Relaxed structures from a DFT study of an O vacancy holding one H in amorphous InGaZnO4 (cooled at 270 K/ps)

They can include metastable forms and reference structures, such as a clean host or a free molecule. Learned potentials proposed many of the starting structures, and made any amorphous part.

A periodic cell (Ga24HIn24O95Zn24, charge +1), relaxed in r2SCAN:
168
Lattice="13.0094 0 0 0 13.0094 0 0 0 13.0094" pbc="T T T"
O 6.726 10.109 0.032
In 0.62 11.937 0
Ga 3.759 0.671 0.111
O 7.307 2.585 0.124
O 8.84 7.856 0.238
Ga 8.114 11.319 0.37
O 3.389 2.403 0.647
Zn 4.188 9.067 0.595
O 12.762 10.011 0.733
In 5.251 5.726 0.786
O 3.163 5.322 0.936
O 11.463 12.549 0.862
O 11.907 2.933 1.004
O 7.368 5.498 1.224
Zn 10.658 7.285 1.161
O 8.12 12.985 1.186
O 5.386 7.718 1.406
In 7.321 8.71 1.53
O 4.172 12.677 1.592
In 10.868 10.663 1.715
In 12.661 1.001 1.929
O 0.832 7.013 1.896
O 1.082 12.441 1.95
Ga 10.874 4.024 2.049
O 10.116 5.663 2.042
O 8.562 10.437 2.104
In 7.25 3.427 2.184
Zn 0.326 8.869 2.163
O 5.22 4.237 2.348
O 3.621 9.552 2.266
O 9.39 2.928 2.466
In 3.265 3.405 2.484
Zn 2.582 6.386 2.459
O 11.198 8.614 2.477
In 2.671 11.364 2.611
O 1.385 2.069 2.75
Zn 7.713 0.178 3.054
Zn 8.57 5.991 3.09
O 6.611 1.739 3.183
In 4.944 0.522 3.303
Ga 4.751 8.48 3.392
O 12.086 4.298 3.503
O 6.531 8.902 3.464
O 1.181 9.999 3.549
O 1.893 4.701 3.587
Zn 0.206 6.201 3.604
O 11.368 11.457 3.596
O 4.084 6.734 3.686
O 11.767 1.49 3.844
Ga 0.574 3.316 3.829
Zn 7.434 10.552 3.843
Ga 9.985 2.017 3.972
O 7.388 4.786 4.001
Zn 5.49 5.309 4.033
O 3.855 2.143 4.145
O 6.156 12.015 4.099
O 8.961 7.604 4.188
Ga 10.757 8.123 4.237
O 9.13 0.437 4.288
O 3.226 12.414 4.334
Zn 2.191 1.08 4.412
O 11.719 6.601 4.723
Ga 10.108 12.012 4.806
O 1.469 7.403 4.875
Ga 2.154 9.098 4.911
O 4.011 9.338 4.967
In 12.717 10.792 5.065
Zn 10.88 4.928 5.188
O 8.85 10.737 5.17
O 9.784 3.222 5.337
O 0.923 2.293 5.382
Zn 2.931 5.968 5.352
O 11.662 9.125 5.438
O 4.559 4.572 5.589
Zn 8.058 4.086 5.742
Zn 12.323 1.081 5.75
In 4.701 11.465 5.759
Ga 8.224 7.242 5.869
In 4.731 2.54 6.079
O 6.429 7.012 6.194
O 1.378 10.247 6.168
O 11.39 12.375 6.158
O 9.125 5.697 6.325
Zn 12.836 7.593 6.291
O 4.636 0.465 6.561
O 1.676 5.215 6.61
O 6.283 10.287 6.596
Ga 8.113 10.323 6.789
O 6.624 3.325 6.942
O 11.688 4.421 6.922
H 1.884 12.869 6.943
In 0.609 3.571 7.124
O 3.934 6.879 7.085
In 5.022 8.64 7.071
O 8.515 8.556 7.174
Zn 10.472 2.839 7.296
In 5.575 5.383 7.285
O 12.296 1.92 7.52
O 3.691 10.35 7.479
O 3.069 2.407 7.614
O 11.421 7.488 7.608
Ga 3.086 0.511 7.675
O 9.328 1.354 7.687
O 1.147 7.967 7.88
Zn 10.22 12.691 7.862
Ga 1.652 9.742 7.971
In 10.53 5.74 8.076
O 8.805 11.366 8.116
In 2.3 6.3 8.301
In 7.722 2.298 8.537
O 12.877 10.338 8.525
O 9.25 3.975 8.671
O 4.266 4.706 8.91
Zn 11.866 8.719 8.894
In 7.75 7.863 8.98
O 1.325 4.304 9.085
O 6.852 5.822 9.06
Ga 3.015 3.396 9.162
O 5.689 8.306 9.233
O 6.775 0.592 9.324
Zn 3.921 10.959 9.328
O 3.67 12.974 9.338
Zn 12.228 1.422 9.369
O 0.806 0.248 9.49
O 9.325 6.678 9.618
Ga 12.803 11.751 9.635
O 2.358 9.892 9.731
O 11.114 12.706 9.665
In 7.718 11.729 9.81
O 11.827 5.649 9.911
Ga 8.303 4.879 9.981
Ga 5.235 0.211 10.243
O 3.127 6.816 10.206
O 7.15 3.337 10.335
In 5.127 6.137 10.327
O 5.636 11.324 10.319
O 8.012 9.543 10.371
Ga 0.075 4.474 10.48
O 12.157 2.885 10.64
O 11.083 8.52 10.746
O 2.784 2.576 10.759
Ga 2.566 8.455 10.873
Zn 1.74 0.92 11.011
Ga 10.722 6.569 11.052
In 6.033 9.306 11.176
O 12.525 11.178 11.375
Zn 9.434 9.118 11.638
O 9.149 5.294 11.654
O 8.328 12.511 11.685
O 5.161 1.203 11.806
Ga 6.076 2.904 11.772
O 6.443 6.949 11.825
O 4.081 9.015 11.802
In 10.681 12.384 11.815
O 4.992 4.454 11.96
O 0.995 4.849 12.018
O 1.154 8.153 11.958
Zn 12.529 9.177 11.952
O 10.121 1.43 12.133
O 2.559 12.627 12.22
Ga 11.795 2.238 12.316
In 2.84 3.953 12.344
O 0.18 1.023 12.471
Ga 8.009 6.267 12.678
O 11.633 6.708 12.666
Ga 8.424 1.15 12.803
O 9.83 10.639 12.765
Zn 0.587 6.537 12.922

A periodic cell (Ga24HIn24O95Zn24, charge +1), relaxed in HSE06:
168
Lattice="13.0094 0 0 0 13.0094 0 0 0 13.0094" pbc="T T T"
In 0.614 11.938 0.015
Ga 3.741 0.673 0.108
O 7.3 2.575 0.112
O 8.806 7.847 0.269
Ga 8.114 11.325 0.399
O 3.35 2.401 0.64
Zn 4.182 9.08 0.554
In 5.219 5.699 0.815
O 12.768 10.012 0.756
O 3.15 5.289 0.931
O 11.467 12.544 0.897
O 11.914 2.918 1.027
O 7.321 5.469 1.185
Zn 10.647 7.272 1.185
O 8.123 12.992 1.187
O 5.365 7.711 1.317
In 7.283 8.745 1.501
O 4.168 12.704 1.594
In 10.867 10.66 1.735
O 0.835 7.043 1.899
In 12.669 0.974 1.96
O 1.101 12.422 1.952
Ga 10.877 4.015 2.061
O 10.102 5.649 2.058
O 8.544 10.436 2.116
In 7.254 3.426 2.171
Zn 0.343 8.902 2.211
O 3.597 9.565 2.227
O 5.205 4.209 2.346
Zn 2.568 6.37 2.444
O 9.394 2.93 2.477
In 3.245 3.397 2.474
O 11.194 8.619 2.493
In 2.693 11.376 2.646
O 1.384 2.048 2.772
Zn 7.719 0.152 3.068
Zn 8.587 5.999 3.136
O 6.632 1.741 3.162
In 4.961 0.553 3.279
Ga 4.709 8.487 3.365
O 6.495 8.872 3.404
O 12.079 4.288 3.517
O 1.872 4.686 3.559
Zn 0.225 6.201 3.614
O 4.091 6.725 3.635
O 1.206 10.021 3.636
O 11.432 11.441 3.603
Ga 0.564 3.301 3.829
O 11.774 1.484 3.855
Ga 9.992 2.014 3.973
O 7.389 4.777 3.979
Zn 5.49 5.298 4.01
Zn 7.423 10.463 3.955
O 6.2 12.038 4.036
O 3.878 2.169 4.138
O 8.976 7.609 4.235
O 9.164 0.423 4.274
Ga 10.765 8.134 4.25
O 3.288 12.44 4.33
Zn 2.23 1.104 4.443
O 11.726 6.604 4.721
Ga 10.164 12.018 4.786
O 1.483 7.394 4.887
O 4.004 9.31 4.938
Ga 2.168 9.085 4.984
In 12.739 10.772 5.107
Zn 10.88 4.93 5.2
O 8.959 10.708 5.16
O 9.788 3.209 5.341
O 0.921 2.309 5.396
Zn 2.954 6 5.357
O 11.688 9.113 5.456
O 4.592 4.607 5.595
Zn 8.056 4.079 5.728
In 4.86 11.536 5.725
Zn 12.34 1.087 5.772
Ga 8.265 7.238 5.922
In 4.762 2.587 6.067
O 6.472 7.021 6.227
O 11.429 12.367 6.162
O 9.136 5.67 6.325
Zn 12.769 7.542 6.318
O 1.373 10.189 6.292
O 6.458 10.191 6.266
O 4.738 0.527 6.526
O 1.759 5.165 6.628
Ga 8.214 10.294 6.776
O 11.691 4.445 6.933
H 1.965 12.914 6.884
O 6.631 3.348 6.95
In 5.095 8.688 6.989
In 0.592 3.598 7.12
O 3.954 6.941 7.067
O 8.567 8.539 7.231
Zn 10.459 2.844 7.295
In 5.57 5.427 7.289
O 4.03 10.504 7.36
O 12.283 1.948 7.535
Ga 3.187 0.524 7.624
O 3.145 2.412 7.608
O 11.313 7.481 7.607
O 9.304 1.366 7.694
O 1.048 7.823 7.9
Zn 10.194 12.71 7.873
In 10.507 5.711 8.107
Ga 1.345 9.604 8.056
O 8.786 11.375 8.122
In 2.362 6.283 8.291
In 7.704 2.307 8.537
O 12.688 10.268 8.628
O 9.236 3.975 8.689
O 4.228 4.741 8.897
In 7.735 7.867 9.01
Zn 11.58 8.683 8.954
Ga 3.004 3.395 9.143
O 1.306 4.286 9.076
O 6.821 5.829 9.064
O 5.716 8.381 9.173
Zn 3.932 10.975 9.202
O 6.782 0.608 9.349
O 3.682 12.987 9.311
Zn 12.231 1.423 9.381
O 0.767 0.193 9.488
O 9.294 6.665 9.628
O 2.388 9.834 9.567
Ga 12.719 11.744 9.67
O 11.073 12.718 9.694
In 7.721 11.744 9.826
O 11.784 5.626 9.941
Ga 8.279 4.889 9.983
Ga 5.233 0.208 10.243
O 3.159 6.842 10.19
O 7.128 3.352 10.329
In 5.123 6.114 10.341
O 5.643 11.341 10.295
O 8.007 9.564 10.377
Ga 0.069 4.473 10.477
O 2.764 2.58 10.741
O 12.173 2.877 10.669
Ga 2.573 8.475 10.831
O 11.005 8.49 10.822
Zn 1.742 0.891 10.978
Ga 10.684 6.527 11.1
In 6.012 9.338 11.132
O 12.493 11.18 11.411
O 9.12 5.31 11.665
O 6.463 6.991 11.743
Zn 9.366 9.124 11.698
O 8.344 12.516 11.688
O 5.137 1.215 11.796
Ga 6.068 2.905 11.77
O 4.052 9.109 11.752
O 1.143 8.176 11.89
In 10.67 12.393 11.861
O 4.981 4.459 11.961
O 1.015 4.877 11.989
Zn 12.505 9.179 11.972
O 10.127 1.427 12.167
O 2.545 12.626 12.221
Ga 11.803 2.226 12.339
In 2.825 3.938 12.334
O 0.168 0.996 12.471
Ga 7.961 6.282 12.673
O 11.628 6.692 12.692
Ga 8.422 1.148 12.806
O 9.828 10.65 12.797
Zn 0.587 6.566 12.904
O 6.731 10.125 13.007

A periodic cell (Ga24HIn24O95Zn24, charge +1), relaxed in r2SCAN:
168
Lattice="13.0094 0 0 0 13.0094 0 0 0 13.0094" pbc="T T T"
O 6.811 10.234 0.015
O 7.252 2.531 0.149
O 8.839 7.901 0.254
Ga 8.205 11.406 0.372
O 3.258 2.514 0.476
Zn 3.766 8.105 0.487
O 3.213 5.981 0.575
O 11.841 3.56 0.687
O 12.795 10.016 0.74
In 5.262 5.546 0.874
O 11.621 12.554 0.95
O 7.323 5.309 1.082
O 8.287 0.028 1.238
Zn 10.626 7.374 1.239
O 5.503 7.563 1.368
In 7.282 8.794 1.441
O 4.212 12.849 1.513
In 10.891 10.658 1.701
O 0.836 6.986 1.938
O 1.341 12.285 1.89
Ga 10.806 4.19 1.986
O 3.573 9.229 2.037
O 9.988 5.811 2.145
O 8.667 10.438 2.085
In 7.28 3.388 2.17
Zn 0.397 8.895 2.179
O 5.005 3.99 2.296
In 2.94 11.142 2.374
O 1.02 2.013 2.497
In 3.01 2.886 2.459
O 9.435 2.977 2.487
Zn 2.527 6.072 2.461
O 11.231 8.698 2.544
In 12.686 0.36 2.581
Zn 7.796 0.154 3.09
O 6.643 1.719 3.2
Ga 4.786 8.292 3.184
In 5.01 0.487 3.341
Zn 8.585 6.143 3.347
O 6.515 8.922 3.348
O 1.969 4.414 3.484
O 12.034 4.455 3.487
O 1.355 9.952 3.545
O 11.523 11.681 3.517
Zn 0.099 6.283 3.595
O 4.103 6.567 3.59
Ga 0.321 3.164 3.724
O 7.354 4.806 3.931
Zn 5.401 5.052 3.937
Zn 7.648 10.38 3.911
O 11.818 1.688 4.025
Ga 10.001 2.087 4.01
O 6.391 11.99 4.025
O 3.45 1.731 4.213
O 3.605 12.023 4.164
O 9.233 0.46 4.313
O 8.997 7.811 4.347
Ga 10.807 8.385 4.345
Zn 2.043 0.199 4.721
O 11.698 6.787 4.776
O 4.089 9.077 4.827
Ga 10.263 12.055 4.835
O 1.508 7.303 4.909
Ga 2.225 8.997 4.893
In 0.098 11.104 5.001
Zn 10.853 5.07 5.161
O 9.157 10.64 5.153
O 11.972 9.392 5.341
O 0.939 2.571 5.421
O 9.768 3.268 5.38
Zn 3.124 6.214 5.393
In 4.986 11.008 5.394
O 4.57 4.525 5.574
In 3.003 3.207 5.688
Zn 8.036 4.148 5.712
Zn 12.562 1.013 5.872
Ga 8.285 7.309 6.007
O 6.657 9.931 6.088
O 9.196 5.737 6.257
O 6.524 6.909 6.324
Zn 12.773 7.726 6.283
O 1.649 10.137 6.293
O 11.35 12.477 6.272
O 2.026 4.921 6.585
H 2.423 11.744 6.62
O 2.555 12.72 6.614
Ga 8.326 10.27 6.764
O 11.669 4.609 6.905
O 6.886 3.464 7.075
O 4 6.856 7.092
In 5.247 8.521 7.062
Zn 10.445 2.977 7.221
In 0.446 3.691 7.234
In 5.659 5.182 7.308
O 4.301 10.395 7.268
O 8.605 8.547 7.364
O 11.278 7.691 7.533
O 12.272 1.993 7.574
O 2.662 2.316 7.718
Zn 10.231 12.69 7.85
O 1.049 7.751 7.864
Ga 1.421 9.528 8.03
In 10.524 5.89 8.107
O 8.755 11.459 8.068
Ga 2.45 0.535 8.234
O 9.629 1.49 8.223
In 2.399 6.255 8.296
In 7.792 2.393 8.617
O 12.815 10.322 8.574
O 9.38 4.116 8.734
O 4.249 4.66 8.899
Zn 11.586 8.818 8.946
O 1.269 4.476 9.088
O 6.868 5.828 9.119
In 7.717 7.902 9.147
Zn 4.114 10.93 9.072
Ga 2.918 3.45 9.158
O 3.837 12.917 9.196
O 1.002 0.199 9.31
O 6.833 0.635 9.297
O 5.675 8.365 9.259
Zn 11.435 1.69 9.353
O 2.555 9.774 9.468
Ga 12.829 11.825 9.605
O 9.334 6.764 9.683
O 11.175 12.732 9.682
O 11.835 5.832 9.934
In 7.763 11.765 9.852
Ga 8.369 4.956 10.034
Ga 5.291 0.232 10.211
O 3.162 6.78 10.21
In 5.17 6.191 10.339
O 5.672 11.355 10.312
O 7.262 3.392 10.417
O 7.999 9.635 10.422
Ga 0.011 4.585 10.499
O 12.08 3.004 10.612
O 2.636 2.68 10.757
Ga 2.623 8.468 10.797
O 11.035 8.623 10.788
Zn 1.452 1.153 11.036
Ga 10.71 6.655 11.136
In 5.982 9.394 11.269
O 12.66 11.195 11.336
O 5.125 1.292 11.715
O 9.22 5.372 11.711
O 6.575 7.084 11.703
Zn 9.405 9.216 11.702
O 8.287 12.579 11.713
Ga 6.101 2.942 11.766
O 4.051 8.965 11.85
O 5.002 4.483 11.933
O 1.205 8.207 11.896
In 10.885 12.528 11.877
O 0.977 4.961 12.002
Zn 12.55 9.203 11.964
O 12.843 0.91 12.093
O 10.11 1.491 12.145
O 2.458 12.837 12.116
In 2.847 4.183 12.276
Ga 11.736 2.399 12.36
Ga 7.997 6.308 12.696
O 11.648 6.925 12.723
O 9.925 10.777 12.73
Ga 8.425 1.168 12.797
Zn 0.587 6.625 12.946
Ga 3.74 0.767 13.002
In 0.662 12.007 12.992

A periodic cell (Ga24HIn24O95Zn24, charge +1), relaxed in HSE06:
168
Lattice="13.0094 0 0 0 13.0094 0 0 0 13.0094" pbc="T T T"
Ga 3.74 0.775 0.008
O 7.254 2.522 0.14
O 8.817 7.897 0.254
Ga 8.197 11.413 0.359
O 3.24 2.515 0.496
Zn 3.813 8.134 0.479
O 3.227 5.969 0.562
O 11.819 3.545 0.695
O 12.781 10.017 0.736
In 5.256 5.535 0.876
O 7.305 5.283 1.049
O 11.644 12.55 0.965
O 8.28 0.025 1.231
Zn 10.609 7.359 1.234
O 5.517 7.55 1.361
In 7.273 8.809 1.422
O 4.209 12.861 1.529
In 10.885 10.661 1.694
O 0.841 6.986 1.935
O 1.341 12.253 1.897
Ga 10.804 4.184 1.999
O 3.617 9.26 2.025
O 8.665 10.437 2.063
In 7.283 3.387 2.161
O 9.985 5.801 2.159
Zn 0.387 8.89 2.17
O 4.998 3.989 2.292
Zn 2.541 6.076 2.44
In 2.951 11.145 2.39
O 1.035 1.978 2.535
In 3.005 2.887 2.474
O 9.432 2.982 2.505
O 11.216 8.701 2.531
In 12.698 0.332 2.608
Zn 7.797 0.17 3.087
O 6.631 1.722 3.177
Ga 4.795 8.292 3.179
In 5.015 0.487 3.347
O 6.524 8.92 3.325
Zn 8.591 6.142 3.37
O 1.951 4.417 3.454
O 12.036 4.433 3.497
O 1.369 9.933 3.538
O 11.504 11.669 3.515
Zn 0.131 6.255 3.601
O 4.116 6.569 3.579
Ga 0.323 3.146 3.733
O 7.353 4.797 3.923
Zn 5.395 5.03 3.937
Zn 7.651 10.38 3.898
O 11.822 1.676 4.029
Ga 10.009 2.088 4.018
O 6.388 11.995 4.03
O 3.47 1.746 4.221
O 3.622 12.027 4.17
O 9.241 0.463 4.3
Ga 10.821 8.373 4.329
O 9.013 7.806 4.367
Zn 2.06 0.205 4.718
O 11.72 6.787 4.763
O 4.09 9.081 4.808
Ga 10.26 12.057 4.84
O 1.531 7.294 4.904
Ga 2.231 8.989 4.894
In 0.11 11.091 4.969
Zn 10.871 5.072 5.175
O 9.137 10.662 5.161
O 11.973 9.394 5.324
O 0.952 2.576 5.431
O 9.773 3.26 5.392
Zn 3.139 6.208 5.389
In 4.993 10.991 5.382
O 4.567 4.516 5.583
In 3.015 3.193 5.717
Zn 8.044 4.149 5.711
Zn 12.533 1.011 5.889
Ga 8.3 7.314 6.027
O 6.653 9.919 6.084
O 9.208 5.74 6.253
Zn 12.764 7.731 6.282
O 1.645 10.126 6.289
O 11.309 12.496 6.286
O 6.543 6.906 6.357
O 2.039 4.906 6.595
H 2.384 11.745 6.621
O 2.513 12.717 6.624
Ga 8.311 10.278 6.764
O 11.678 4.623 6.918
O 6.891 3.478 7.086
O 4.012 6.859 7.087
In 5.259 8.518 7.071
Zn 10.436 2.991 7.237
In 0.444 3.702 7.227
In 5.658 5.184 7.313
O 4.318 10.388 7.25
O 8.601 8.561 7.373
O 11.283 7.686 7.546
O 12.267 2.017 7.58
O 2.687 2.311 7.729
O 1.062 7.746 7.851
Zn 10.199 12.703 7.868
Ga 1.417 9.522 8.025
In 10.529 5.893 8.116
O 8.72 11.469 8.074
Ga 2.452 0.535 8.239
O 9.616 1.508 8.252
In 2.41 6.258 8.282
In 7.777 2.395 8.621
O 12.825 10.318 8.595
O 9.374 4.134 8.728
O 4.247 4.662 8.896
Zn 11.579 8.824 8.951
Zn 4.115 10.932 9.05
O 1.265 4.479 9.08
O 6.857 5.835 9.13
In 7.721 7.906 9.148
Ga 2.911 3.461 9.16
O 5.697 8.384 9.244
O 3.839 12.915 9.193
O 1.009 0.198 9.316
O 6.818 0.644 9.297
Zn 11.436 1.69 9.361
O 2.56 9.767 9.451
Ga 12.834 11.829 9.61
O 9.331 6.772 9.672
O 11.183 12.73 9.692
O 11.824 5.818 9.944
In 7.744 11.771 9.855
Ga 8.361 4.963 10.024
Ga 5.283 0.233 10.214
O 3.183 6.796 10.177
In 5.167 6.178 10.342
O 5.669 11.358 10.303
O 7.259 3.394 10.412
O 7.993 9.639 10.419
Ga 0.014 4.582 10.499
O 12.081 3.005 10.626
O 2.624 2.695 10.758
Ga 2.629 8.469 10.783
O 11.028 8.621 10.796
Zn 1.455 1.15 11.045
Ga 10.704 6.653 11.135
In 5.982 9.4 11.248
O 12.678 11.21 11.344
O 5.113 1.296 11.715
O 9.199 5.395 11.695
O 6.554 7.083 11.694
Zn 9.402 9.233 11.7
O 8.236 12.582 11.71
Ga 6.103 2.942 11.764
O 4.059 8.97 11.828
O 4.995 4.472 11.931
O 1.206 8.204 11.869
In 10.921 12.533 11.89
O 0.991 4.961 11.991
Zn 12.56 9.21 11.956
O 12.836 0.908 12.098
O 2.453 12.848 12.143
O 10.111 1.464 12.153
In 2.846 4.17 12.289
Ga 11.726 2.394 12.364
Ga 7.973 6.313 12.686
O 11.639 6.916 12.721
O 9.924 10.807 12.72
Ga 8.418 1.154 12.79
Zn 0.581 6.626 12.934
O 6.813 10.23 13.005
In 0.664 12.011 13.006

A periodic cell (Ga24HIn24O95Zn24, charge +1), relaxed in r2SCAN:
168
Lattice="13.0094 0 0 0 13.0094 0 0 0 13.0094" pbc="T T T"
O 6.816 10.127 0.045
Ga 3.803 0.712 0.097
O 7.375 2.573 0.1
O 8.883 7.871 0.235
Ga 8.198 11.335 0.369
O 3.446 2.459 0.553
O 3.178 5.684 0.647
Zn 4.196 8.822 0.58
O 12.849 10.078 0.741
In 5.274 5.705 0.762
O 11.577 12.573 0.837
O 11.753 3.025 0.884
O 7.368 5.432 1.173
Zn 10.689 7.339 1.175
O 8.338 13.007 1.156
O 5.517 7.672 1.43
In 7.381 8.729 1.55
O 4.12 12.787 1.649
In 10.886 10.682 1.724
In 12.567 1.167 1.823
Ga 10.854 4.125 2.036
O 10.075 5.75 2.044
O 0.867 6.982 1.954
Zn 0.379 8.852 2.147
O 8.651 10.423 2.081
O 1.069 12.376 2.079
In 7.264 3.447 2.151
O 3.7 9.43 2.236
O 5.108 4.193 2.277
O 1.202 2.289 2.364
Zn 2.617 6.18 2.447
O 9.422 3.002 2.515
In 3.223 3.112 2.491
O 11.266 8.661 2.472
In 2.878 11.274 2.53
H 0.434 11.797 2.539
Zn 7.759 0.263 2.988
O 6.558 1.766 3.031
Zn 8.593 6.058 3.167
Ga 4.817 8.41 3.408
In 4.973 0.502 3.487
O 12.117 4.429 3.455
O 6.583 8.888 3.496
O 1.293 9.997 3.481
O 2.046 4.567 3.582
Zn 0.196 6.238 3.637
O 11.44 11.517 3.554
Ga 0.52 3.263 3.743
O 4.119 6.685 3.663
O 11.895 1.658 3.825
Zn 7.452 10.569 3.807
O 6.427 12.137 3.913
Ga 10.079 2.063 3.98
O 7.39 4.817 3.963
Zn 5.455 5.176 3.966
O 9.218 0.49 4.229
O 3.617 1.926 4.176
O 9.024 7.701 4.214
Ga 10.82 8.278 4.263
O 3.498 12.082 4.311
Ga 10.124 12.007 4.75
O 11.731 6.727 4.765
Ga 2.125 9.003 4.848
O 1.481 7.293 4.937
O 3.998 9.156 5.006
O 8.871 10.721 5.143
Zn 10.89 5.042 5.17
In 12.888 11.073 5.173
Zn 1.915 12.917 5.2
O 9.835 3.267 5.346
O 1.011 2.579 5.404
Zn 3.091 6.151 5.402
O 11.866 9.299 5.352
O 4.592 4.546 5.564
Zn 12.637 0.923 5.697
Zn 8.09 4.143 5.705
In 3.098 3.138 5.775
Ga 8.257 7.29 5.873
In 4.279 11.132 6.029
O 1.533 10.124 6.201
O 11.254 12.42 6.176
O 9.203 5.762 6.283
O 6.487 6.928 6.253
Zn 12.786 7.743 6.316
O 2.052 4.877 6.635
O 6.172 10.315 6.599
Ga 8.018 10.389 6.724
O 3.095 12.771 6.724
O 11.71 4.563 6.916
O 6.921 3.449 7.054
O 4.008 6.777 7.132
In 5.171 8.476 7.143
Zn 10.476 2.928 7.18
In 0.483 3.61 7.238
O 8.423 8.63 7.169
In 5.681 5.169 7.286
O 12.283 1.903 7.453
O 11.321 7.66 7.589
O 3.701 9.978 7.727
O 2.686 2.295 7.786
Zn 10.214 12.631 7.786
O 1.122 7.84 7.915
Ga 1.722 9.597 8.024
O 8.719 11.442 8.041
In 10.55 5.851 8.092
O 9.63 1.445 8.17
Ga 2.57 0.478 8.278
In 2.373 6.251 8.317
O 12.953 10.356 8.469
In 7.8 2.352 8.594
O 9.411 4.075 8.725
O 4.314 4.617 8.924
Zn 11.855 8.802 8.931
In 7.798 7.873 9.003
O 1.313 4.436 9.116
O 6.922 5.81 9.095
Zn 11.462 1.616 9.233
Ga 2.966 3.437 9.205
O 1.055 0.207 9.336
O 6.821 0.597 9.305
O 5.746 8.267 9.291
Zn 3.924 10.841 9.503
O 3.758 12.848 9.499
Ga 12.893 11.797 9.555
O 11.21 12.685 9.623
O 9.377 6.76 9.676
In 7.752 11.706 9.81
O 11.874 5.76 9.91
O 2.277 9.844 9.85
Ga 8.383 4.909 10.011
O 3.18 6.762 10.232
Ga 5.337 0.174 10.29
In 5.197 6.117 10.32
O 7.261 3.349 10.385
O 8.081 9.557 10.376
O 5.706 11.28 10.369
O 12.12 2.925 10.518
Ga 0.052 4.534 10.495
O 2.725 2.618 10.791
O 11.16 8.583 10.782
Ga 2.601 8.383 10.93
Zn 1.599 1.055 11.081
Ga 10.77 6.623 11.094
In 6.118 9.266 11.236
O 12.624 11.226 11.31
O 9.232 5.322 11.68
Zn 9.482 9.131 11.656
O 8.373 12.495 11.659
O 5.216 1.2 11.822
Ga 6.128 2.914 11.779
O 6.506 6.974 11.82
O 4.131 9.01 11.793
In 10.752 12.381 11.769
O 5.04 4.446 11.922
O 10.146 1.416 11.986
Zn 12.63 9.197 11.963
O 0.926 4.788 12.072
O 1.217 8.124 12.055
Ga 11.745 2.335 12.209
In 2.86 4.056 12.346
O 2.487 12.727 12.284
O 0.109 1.079 12.389
Ga 8.472 1.148 12.74
Ga 8.054 6.272 12.693
O 11.686 6.755 12.699
O 9.927 10.667 12.751
Zn 0.645 6.503 12.994
In 0.625 11.974 12.988
